Relaxed crystal structures

PtP2S6 (C2), relaxed in r2SCAN+rVV10:
{"group": "C2", "cell": {"a": 5.782, "b": 10.015, "c": 6.695, "beta": 106.2}, "sites": [["Pt", "2a", 0, 0, 0], ["P", "4c", 0.0547, 0.6667, 0.1681], ["S", "4c", 0.2374, 0.841, 0.2451], ["S", "4c", 0.2373, 0.1596, 0.2429], ["S", "4c", 0.2402, 0, 0.7566]]}

NiPtP4 (P21/c), relaxed in r2SCAN+rVV10:
{"group": "P2_1/c", "cell": {"a": 5.579, "b": 5.585, "c": 5.589, "beta": 89.96}, "sites": [["Pt", "2a", 0, 0, 0], ["Ni", "2d", 0.5, 0, 0.5], ["P", "4e", 0.3955, 0.3817, 0.3828], ["P", "4e", 0.1214, 0.6062, 0.8927]]}

BaPt4Si6P6 (R-3), relaxed in r2SCAN+rVV10:
{"group": "R-3", "cell": {"a": 11.706, "c": 14.352}, "sites": [["Ba", "3a", 0, 0, 0], ["Ba", "3b", 0, 0, 0.5], ["Pt", "6c", 0, 0, 0.2496], ["Pt", "18f", 0.1691, 0.3329, 0.0845], ["Si", "18f", 0.8305, 0.0244, 0.1694], ["P", "18f", 0.9288, 0.2133, 0.0723], ["P", "18f", 0.8347, 0.0252, 0.6662], ["Si", "18f", 0.9263, 0.2173, 0.5724]]}

Ba4Pt3Si16P4 (P-43n), relaxed in r2SCAN+rVV10:
{"group": "P-43n", "cell": {"a": 10.276}, "sites": [["Ba", "2a", 0, 0, 0], ["Ba", "6c", 0.25, 0.5, 0], ["Pt", "6d", 0.25, 0, 0.5], ["P", "8e", 0.1827, 0.1827, 0.1827], ["Si", "8e", 0.8148, 0.8148, 0.8148], ["Si", "24i", -0.0001, 0.3112, 0.1228]]}

Ba4Pt3Si16P4 (R3c), no spin, relaxed in r2SCAN+rVV10:
{"group": "R3c", "cell": {"a": 14.552, "c": 17.743}, "sites": [["Ba", "6a", 0, 0, 0], ["Ba", "18b", -0.0007, 0.2458, 0.2511], ["Pt", "18b", -0.0007, 0.7483, 0.2503], ["P", "6a", 0, 0, 0.1823], ["Si", "6a", 0, 0, 0.8141], ["Si", "18b", 0.2436, 0.1249, 0.938], ["Si", "18b", 0.7553, 0.8754, 0.0588], ["Si", "18b", 0.8537, 0.0209, 0.1444], ["Si", "18b", 0.145, 0.9796, 0.8546], ["Si", "18b", 0.9348, 0.1818, 0.0624], ["P", "18b", 0.0637, 0.82, 0.9372]]}

Rb3KPt3Si12P8 (Pm-3n), relaxed in r2SCAN:
{"group": "Pm-3n", "cell": {"a": 10.232}, "sites": [["K", "2a", 0, 0, 0], ["Rb", "6d", 0.25, 0.5, 0], ["Pt", "6c", 0.25, 0, 0.5], ["P", "16i", 0.181, 0.181, 0.181], ["Si", "24k", 0, 0.3106, 0.1247]]}

Sr3Pt3P8 (I-43m), relaxed in r2SCAN:
{"group": "I-43m", "cell": {"a": 10.531}, "sites": [["Sr", "12e", 0.3046, 0, 0], ["Pt", "12d", 0.25, 0.5, 0], ["P", "24g", 0.2895, 0.2895, 0.0723], ["P", "8c", 0.2829, 0.2829, 0.2829]]}

Ba4Pt3Ge12Si4P4 (P-43n), relaxed in r2SCAN+rVV10:
{"group": "P-43n", "cell": {"a": 10.562}, "sites": [["Ba", "2a", 0, 0, 0], ["Ba", "6c", 0.25, 0.5, 0], ["Pt", "6d", 0.25, 0, 0.5], ["P", "8e", 0.1855, 0.1855, 0.1855], ["Si", "8e", 0.8128, 0.8128, 0.8128], ["Ge", "24i", -0.001, 0.3109, 0.1246]]}

BaPt4Sn6P6 (R-3), relaxed in r2SCAN:
{"group": "R-3", "cell": {"a": 12.521, "c": 15.358}, "sites": [["Ba", "3a", 0, 0, 0], ["Ba", "3b", 0, 0, 0.5], ["Pt", "6c", 0, 0, 0.265], ["Pt", "18f", 0.1612, 0.3297, 0.0753], ["Sn", "18f", 0.8329, 0.0239, 0.172], ["P", "18f", 0.9372, 0.2147, 0.0644], ["P", "18f", 0.8341, 0.0126, 0.6623], ["Sn", "18f", 0.9276, 0.2203, 0.5714]]}

SrPtPH (P213), relaxed in r2SCAN+rVV10:
{"group": "P2_13", "cell": {"a": 6.472}, "sites": [["Sr", "4a", 0.109, 0.109, 0.109], ["Pt", "4a", 0.4094, 0.4094, 0.4094], ["P", "4a", 0.8361, 0.8361, 0.8361], ["H", "4a", 0.5669, 0.5669, 0.5669]]}

LaPtP (P213), relaxed in r2SCAN:
{"group": "P2_13", "cell": {"a": 6.371}, "sites": [["La", "4a", 0.0857, 0.0857, 0.0857], ["Pt", "4a", 0.4113, 0.4113, 0.4113], ["P", "4a", 0.8113, 0.8113, 0.8113]]}

ScPtP (F-43m), relaxed in r2SCAN+rVV10:
{"group": "F-43m", "cell": {"a": 5.987}, "sites": [["Sc", "4a", 0, 0, 0], ["P", "4b", 0.5, 0.5, 0.5], ["Pt", "4c", 0.25, 0.25, 0.25]]}

RuPtP6 (Pn-3), relaxed in r2SCAN+rVV10:
{"group": "Pn-3", "origin": 1, "cell": {"a": 8.048}, "sites": [["Ru", "4b", 0.25, 0.25, 0.25], ["Pt", "4c", 0.75, 0.75, 0.75], ["P", "24h", 0.0051, 0.3553, 0.1389]]}

Ba4Pt3Si16P4 (P-43n), relaxed in r2SCAN:
{"group": "P-43n", "cell": {"a": 10.306}, "sites": [["Ba", "2a", 0, 0, 0], ["Ba", "6c", 0.25, 0.5, 0], ["Pt", "6d", 0.25, 0, 0.5], ["P", "8e", 0.1827, 0.1827, 0.1827], ["Si", "8e", 0.8149, 0.8149, 0.8149], ["Si", "24i", -0.0001, 0.3111, 0.1232]]}
